Relaxed structures: Fm-3m Pt(100) on P63mc ZnO(10-10)

11 cells of Pt(100) on 5 of ZnO(10-10), with [01-3] along [1-21-3]; the film is strained by +0.3% and −1.6% in the plane and +1.2% along its normal. The learned potential PET-MAD placed the film on the substrate, for up to three pairs of terminations. DFT then relaxed up to 6 Å on each side of the interface, with the rest of the substrate held and the rest of the film rigid, and the same atoms of each slab alone.

The interface (O80Pt66Zn80), relaxed in r2SCAN+rVV10:
226
Lattice="3.232 5.2019 0 -12.9282 5.2019 0 0 0 46.08" pbc="T T F"
O -4.851 3.217 6.841
O -1.619 3.217 6.841
O 1.613 3.217 6.841
O -8.083 8.418 6.841
O -4.851 8.418 6.841
Zn -11.319 5.027 7.165
Zn -8.087 5.027 7.165
Zn -4.855 5.027 7.165
Zn -1.623 5.027 7.165
Zn 1.609 5.027 7.165
Zn -6.467 2.608 7.643
Zn -3.235 2.608 7.643
Zn -0.003 2.608 7.643
Zn -9.699 7.81 7.643
Zn -6.467 7.81 7.643
O -0.007 0.644 7.769
O -9.703 5.846 7.769
O -6.471 5.846 7.769
O -3.239 5.846 7.769
O -0.007 5.846 7.769
O -6.465 3.235 9.599
O -3.233 3.235 9.599
O -0.001 3.235 9.599
O -9.697 8.436 9.599
O -6.465 8.436 9.599
Zn -9.698 5.194 9.672
Zn -6.465 5.194 9.672
Zn -3.233 5.194 9.672
Zn -0.001 5.194 9.672
Zn -9.698 10.396 9.672
Zn -4.849 2.624 10.517
Zn -1.617 2.625 10.517
Zn 1.615 2.624 10.517
O -11.313 5.846 10.548
O -8.081 5.846 10.548
O -4.849 5.846 10.548
O -1.617 5.846 10.548
O 1.615 5.846 10.548
Zn -8.081 7.826 10.517
Zn -4.849 7.826 10.517
O -4.848 3.228 12.402
O -1.616 3.228 12.402
O 1.616 3.228 12.402
Zn -11.312 5.204 12.402
Zn -8.08 5.204 12.402
Zn -4.848 5.204 12.402
Zn -1.616 5.204 12.402
Zn 1.616 5.204 12.402
O -8.08 8.43 12.402
O -4.848 8.43 12.402
O 0 0.627 13.335
Zn -6.464 2.603 13.335
Zn -3.232 2.603 13.335
Zn 0 2.603 13.335
O -9.696 5.829 13.335
O -6.464 5.829 13.335
O -3.232 5.829 13.335
O 0 5.829 13.335
Zn -9.696 7.805 13.335
Zn -6.464 7.805 13.335
Zn 0 0.002 15.201
O -6.464 3.228 15.201
O -3.232 3.228 15.201
O 0 3.228 15.201
Zn -9.696 5.204 15.201
Zn -6.464 5.204 15.201
Zn -3.232 5.204 15.201
Zn 0 5.204 15.201
O -9.696 8.43 15.201
O -6.464 8.43 15.201
Zn -4.848 2.603 16.134
Zn -1.616 2.603 16.134
Zn 1.616 2.603 16.134
O -11.312 5.829 16.134
O -8.08 5.829 16.134
O -4.848 5.829 16.134
O -1.616 5.829 16.134
O 1.616 5.829 16.134
Zn -8.08 7.805 16.134
Zn -4.848 7.805 16.134
O -4.848 3.228 18
O -1.616 3.228 18
O 1.616 3.228 18
Zn -11.312 5.204 18
Zn -8.08 5.204 18
Zn -4.848 5.204 18
Zn -1.616 5.204 18
Zn 1.616 5.204 18
O -8.08 8.43 18
O -4.848 8.43 18
O 0 0.627 18.933
Zn -6.464 2.603 18.933
Zn -3.232 2.603 18.933
Zn 0 2.603 18.933
O -9.696 5.829 18.933
O -6.464 5.829 18.933
O -3.232 5.829 18.933
O 0 5.829 18.933
Zn -9.696 7.805 18.933
Zn -6.464 7.805 18.933
Zn 0 0.002 20.799
O -6.464 3.228 20.799
O -3.232 3.228 20.799
O 0 3.228 20.799
Zn -9.696 5.204 20.799
Zn -6.464 5.204 20.799
Zn -3.232 5.204 20.799
Zn 0 5.204 20.799
O -9.696 8.43 20.799
O -6.464 8.43 20.799
Zn -4.848 2.603 21.732
Zn -1.616 2.603 21.732
Zn 1.616 2.603 21.732
O -11.312 5.829 21.732
O -8.08 5.829 21.732
O -4.848 5.829 21.732
O -1.616 5.829 21.732
O 1.616 5.829 21.732
Zn -8.08 7.805 21.732
Zn -4.848 7.805 21.732
O -4.845 3.238 23.586
O -1.61 3.234 23.585
O 1.649 3.236 23.591
Zn -11.293 5.2 23.594
Zn -8.095 5.22 23.618
Zn -4.872 5.209 23.593
Zn -1.612 5.201 23.585
Zn 1.619 5.206 23.595
O -8.071 8.427 23.594
O -4.85 8.446 23.59
O 0.009 0.664 24.477
Zn -6.46 2.602 24.494
Zn -3.23 2.596 24.495
Zn 0.021 2.63 24.497
O -3.239 5.835 24.489
O -0.003 5.831 24.521
Zn -9.68 7.785 24.535
Zn -6.459 7.825 24.537
O -9.708 5.814 24.596
O -6.468 5.845 24.552
O -6.453 3.229 26.343
O -3.18 3.23 26.343
O 0.021 3.303 26.335
Zn -3.197 5.189 26.33
Zn -12.858 5.271 26.332
O -9.604 8.518 26.346
Zn -6.473 5.19 26.412
Zn -0.043 5.266 26.411
O -6.411 8.457 26.395
Zn -9.758 5.237 26.517
O 1.644 5.837 27.23
O -1.662 6.002 27.211
Zn -1.553 2.648 27.327
O -4.805 5.723 27.316
O -8.078 5.922 27.26
O -11.375 6.098 27.267
Zn -4.794 7.789 27.337
Zn -4.812 2.801 27.419
Zn 1.675 2.929 27.37
Zn -8.019 7.924 27.434
Pt -4.444 4.706 29.203
Pt 1.752 5.07 29.186
Pt -8.193 5.567 29.305
Pt -2.01 6.016 29.27
Pt -12.026 6.495 29.281
Pt -2.932 2.341 29.491
Pt -6.731 3.271 29.466
Pt -0.564 3.721 29.451
Pt -9.643 7.971 29.495
Pt -7.314 9.392 29.484
Pt -5.9 7.115 29.553
Pt -0.937 1.826 31.32
Pt -4.806 2.872 31.327
Pt 1.366 3.329 31.317
Pt -8.602 3.825 31.417
Pt -2.463 4.28 31.353
Pt -6.263 5.203 31.409
Pt -0.102 5.665 31.379
Pt -10.109 6.12 31.4
Pt -3.879 6.578 31.351
Pt -9.235 9.935 31.385
Pt -7.767 7.532 31.45
Pt -2.872 2.375 33.315
Pt -6.683 3.308 33.347
Pt -0.538 3.787 33.331
Pt -4.334 4.732 33.349
Pt 1.808 5.212 33.343
Pt -1.987 6.163 33.34
Pt -12.007 6.64 33.345
Pt -10.538 4.263 33.366
Pt -8.172 5.676 33.384
Pt -5.8 7.1 33.35
Pt -9.67 8.047 33.351
Pt -0.974 1.897 35.317
Pt -4.793 2.842 35.317
Pt 1.377 3.315 35.317
Pt -8.613 3.788 35.317
Pt -2.443 4.261 35.317
Pt -6.262 5.207 35.317
Pt -0.092 5.68 35.317
Pt -10.082 6.153 35.317
Pt -3.912 6.626 35.317
Pt -7.731 7.571 35.317
Pt -9.201 9.936 35.317
Pt -2.884 2.369 37.298
Pt -6.704 3.315 37.298
Pt -0.533 3.788 37.298
Pt -10.523 4.261 37.298
Pt -4.353 4.733 37.298
Pt 1.817 5.206 37.298
Pt -8.173 5.679 37.298
Pt -2.003 6.152 37.298
Pt -11.992 6.625 37.298
Pt -5.822 7.098 37.298
Pt -9.642 8.044 37.298
Pt -0.976 1.897 39.23
Pt -4.796 2.843 39.23
Pt 1.374 3.316 39.23
Pt -8.615 3.788 39.23
Pt -2.445 4.261 39.23
Pt -6.265 5.207 39.23
Pt -0.095 5.68 39.23
Pt -10.085 6.153 39.23
Pt -3.914 6.626 39.23
Pt -7.734 7.572 39.23
Pt -9.203 9.936 39.23

The strained slab of Fm-3m Pt(100) alone (Pt66), relaxed in r2SCAN+rVV10:
66
Lattice="3.232 5.2019 0 -12.9282 5.2019 0 0 0 23.04" pbc="T T F"
Pt -2.862 2.375 6.639
Pt -6.682 3.321 6.639
Pt -0.512 3.793 6.639
Pt -10.501 4.266 6.64
Pt -4.332 4.739 6.639
Pt 1.839 5.212 6.639
Pt -8.151 5.685 6.64
Pt -1.981 6.158 6.639
Pt -11.971 6.631 6.639
Pt -5.801 7.104 6.639
Pt -9.62 8.049 6.639
Pt -0.95 1.902 8.566
Pt -4.77 2.847 8.566
Pt 1.4 3.32 8.566
Pt -8.59 3.793 8.567
Pt -2.419 4.266 8.566
Pt -6.239 5.212 8.566
Pt -0.069 5.685 8.566
Pt -10.059 6.158 8.566
Pt -3.888 6.631 8.566
Pt -7.708 7.577 8.566
Pt -9.177 9.941 8.566
Pt -2.857 2.375 10.533
Pt -6.676 3.32 10.533
Pt -0.506 3.793 10.533
Pt -10.496 4.266 10.533
Pt -4.326 4.739 10.533
Pt 1.844 5.212 10.533
Pt -8.145 5.685 10.533
Pt -1.975 6.158 10.533
Pt -11.965 6.631 10.533
Pt -5.795 7.104 10.533
Pt -9.615 8.05 10.533
Pt -0.944 1.902 12.508
Pt -4.764 2.848 12.508
Pt 1.406 3.32 12.508
Pt -8.584 3.793 12.508
Pt -2.413 4.266 12.508
Pt -6.233 5.212 12.508
Pt -0.063 5.685 12.508
Pt -10.053 6.158 12.508
Pt -3.882 6.631 12.508
Pt -7.702 7.576 12.508
Pt -9.171 9.941 12.508
Pt -2.855 2.374 14.489
Pt -6.674 3.32 14.489
Pt -0.504 3.793 14.489
Pt -10.494 4.266 14.489
Pt -4.324 4.738 14.489
Pt 1.846 5.211 14.489
Pt -8.143 5.684 14.489
Pt -1.973 6.157 14.489
Pt -11.963 6.63 14.489
Pt -5.793 7.103 14.489
Pt -9.613 8.049 14.489
Pt -0.947 1.902 16.421
Pt -4.767 2.848 16.421
Pt 1.404 3.321 16.421
Pt -8.586 3.793 16.421
Pt -2.416 4.266 16.421
Pt -6.236 5.212 16.421
Pt -0.065 5.685 16.421
Pt -10.055 6.158 16.421
Pt -3.885 6.631 16.421
Pt -7.705 7.577 16.421
Pt -9.174 9.941 16.421
